Relaxed surfaces of NiPt2Zr3 (Cmcm)

Miller indices refer to the conventional cell with roughly a = 10.2 Å, b = 10.3 Å, c = 4.2 Å. A slab's termination, or an adsorbate's site, needn't be the most stable one. Unless it was free, the lattice is the bulk crystal's, which may come from another functional.

A (010) slab (6 Ni, 12 Pt and 18 Zr atoms), relaxed in r2SCAN:
36
Lattice="4.2343 0 0 0 10.1187 0 0 0 28.3071" pbc="T T F"
Zr 1.059 0 7.606
Zr 1.059 3.433 7.707
Zr 1.059 6.685 7.707
Pt 3.176 1.717 8.033
Pt 3.176 8.402 8.033
Ni 3.176 5.059 8.3
Pt 1.059 1.665 9.949
Ni 1.059 5.059 9.851
Pt 1.059 8.454 9.949
Zr 3.176 3.428 10.42
Zr 3.176 6.691 10.42
Zr 3.176 0 10.523
Zr 1.059 5.059 12.646
Zr 1.059 1.618 12.755
Zr 1.059 8.5 12.755
Pt 3.176 3.374 13.19
Pt 3.176 6.745 13.19
Ni 3.176 0 13.325
Ni 1.059 0 14.982
Pt 1.059 3.374 15.117
Pt 1.059 6.745 15.117
Zr 3.176 1.618 15.552
Zr 3.176 8.5 15.552
Zr 3.176 5.059 15.662
Zr 1.059 0 17.784
Zr 1.059 3.428 17.888
Zr 1.059 6.691 17.888
Pt 3.176 1.665 18.358
Pt 3.176 8.454 18.358
Ni 3.176 5.059 18.457
Ni 1.059 5.059 20.008
Pt 1.059 1.717 20.274
Pt 1.059 8.402 20.274
Zr 3.176 3.433 20.6
Zr 3.176 6.685 20.6
Zr 3.176 0 20.701

A (311) slab (10 Ni, 20 Pt and 30 Zr atoms), relaxed in r2SCAN:
60
Lattice="8.3584 0 0 4.1566 10.2955 0 0 0 26.0875" pbc="T T F"
Zr 9.042 3.021 7.611
Pt 3.114 1.656 7.7
Zr 4.989 6.468 7.721
Pt 11.485 8.512 7.736
Zr 8.982 9.799 7.69
Ni 7.34 5.173 7.848
Pt 7.345 1.008 8.222
Pt 3.167 4.446 8.202
Zr 5.628 3.139 8.285
Zr 9.692 6.517 8.273
Ni 7.27 7.782 8.4
Zr 5.582 9.886 8.365
Pt 5.139 0.763 10.003
Pt 9.288 4.203 9.962
Ni 5.164 7.741 9.955
Zr 2.727 2.107 10.28
Zr 6.901 5.649 10.257
Zr 11.149 9.015 10.313
Zr 3.559 5.546 10.649
Zr 7.72 2.035 10.735
Zr 7.631 8.951 10.693
Ni 5.236 10.235 10.943
Pt 5.348 3.449 10.957
Pt 9.511 6.883 10.957
Zr 4.846 8.131 12.645
Ni 7.361 0.014 12.68
Pt 3.096 3.341 12.711
Zr 8.995 4.6 12.713
Zr 4.944 1.267 12.77
Pt 7.286 6.784 12.761
Zr 1.269 1.341 13.318
Pt 3.083 6.119 13.326
Ni 7.21 2.593 13.407
Zr 5.524 4.772 13.442
Zr 9.733 8.303 13.374
Pt 7.273 9.562 13.376
Ni 5.134 2.668 15.144
Pt 9.217 6.02 15.131
Pt 5.022 9.454 15.131
Zr 6.852 0.572 15.352
Zr 2.739 3.952 15.395
Zr 6.811 7.357 15.439
Zr 3.486 0.501 15.808
Zr 7.58 3.888 15.775
Zr 3.469 7.254 15.831
Pt 1.074 1.844 16.085
Ni 5.206 5.162 16.133
Pt 9.44 8.7 16.126
Zr 4.788 3.017 17.722
Ni 3.1 5.121 17.687
Zr 9.036 6.386 17.814
Zr 4.742 9.764 17.802
Pt 7.227 1.6 17.866
Pt 7.203 8.457 17.886
Ni 11.388 7.73 18.239
Pt 3.1 0.951 18.387
Zr 1.388 3.104 18.398
Pt 7.243 4.391 18.351
Zr 5.381 6.435 18.367
Zr 9.687 9.882 18.476

A (100) slab (6 Ni, 12 Pt and 18 Zr atoms), relaxed in r2SCAN:
36
Lattice="4.2343 0 0 0 10.2638 0 0 0 28.4822" pbc="T T F"
Pt 1.059 0.973 7.485
Pt 3.176 9.291 7.485
Zr 1.059 3.699 7.688
Zr 3.176 6.565 7.688
Ni 3.176 4.308 9.047
Ni 1.059 5.956 9.047
Zr 3.176 1.474 9.087
Zr 1.059 8.79 9.087
Zr 1.059 3.721 10.838
Zr 3.176 6.543 10.838
Pt 1.059 0.961 10.861
Pt 3.176 9.303 10.861
Zr 3.176 1.395 12.594
Pt 3.176 4.172 12.573
Pt 1.059 6.091 12.573
Zr 1.059 8.869 12.594
Ni 1.059 0.815 14.241
Zr 1.059 3.604 14.241
Zr 3.176 6.66 14.241
Ni 3.176 9.449 14.241
Zr 3.176 1.395 15.889
Pt 3.176 4.172 15.909
Pt 1.059 6.091 15.909
Zr 1.059 8.869 15.889
Pt 1.059 0.961 17.621
Zr 1.059 3.721 17.645
Zr 3.176 6.543 17.645
Pt 3.176 9.303 17.621
Zr 3.176 1.474 19.395
Ni 3.176 4.308 19.435
Ni 1.059 5.956 19.435
Zr 1.059 8.79 19.395
Zr 1.059 3.699 20.794
Zr 3.176 6.565 20.794
Pt 1.059 0.973 20.997
Pt 3.176 9.291 20.997

A (201) slab (8 Ni, 16 Pt and 24 Zr atoms), relaxed in r2SCAN with the first 19 atoms held:
48
Lattice="8.3584 0 0 2.0567 8.1014 0 0 0 27.4444" pbc="T T F"
Pt 1.992 2.765 11.291
Zr 8.682 4.982 11.328
Zr 7.947 1.451 11.789
Pt 6.278 3.668 11.827
Zr 4.533 1.598 12.371
Ni 8.3 7.501 12.371
Pt 2.097 0.416 12.915
Zr 5.892 6.355 12.952
Zr 2.289 6.511 13.413
Pt 4.028 4.348 13.45
Zr 1.592 3.166 13.994
Ni 8.24 5.365 13.994
Pt 8.205 1.096 14.538
Zr 6.536 3.313 14.576
Zr 7.858 7.884 15.037
Pt 4.133 2 15.074
Ni 6.155 5.832 15.618
Zr 4.445 8.031 15.618
Pt 2.009 6.849 16.162
Zr 5.784 6.37 7.724
Ni 2.148 0.394 7.882
Pt 4.045 4.417 8.111
Zr 2.406 6.617 8.213
Zr 1.632 3.078 8.628
Pt 8.351 5.371 8.58
Zr 6.613 3.271 9.139
Ni 8.339 1.053 9.224
Pt 4.189 2.024 9.583
Zr 8.036 8.033 9.734
Zr 2.379 0.045 10.234
Pt 6.198 6.022 10.266
Zr 3.755 4.795 10.727
Ni 2.011 6.979 10.729
Zr 3.747 4.711 16.174
Pt 1.92 2.707 16.748
Zr 8.503 4.846 16.674
Zr 7.815 1.493 17.2
Ni 6.108 3.665 17.18
Zr 4.424 1.61 17.78
Pt 8.155 7.526 17.83
Zr 5.735 6.235 18.24
Pt 2.038 0.339 18.325
Ni 4.06 4.159 18.695
Zr 2.35 6.402 18.819
Pt 8.292 5.154 19.333
Zr 1.617 3.032 19.354
Zr 6.417 3.328 19.647
Pt 8.002 1.163 19.725
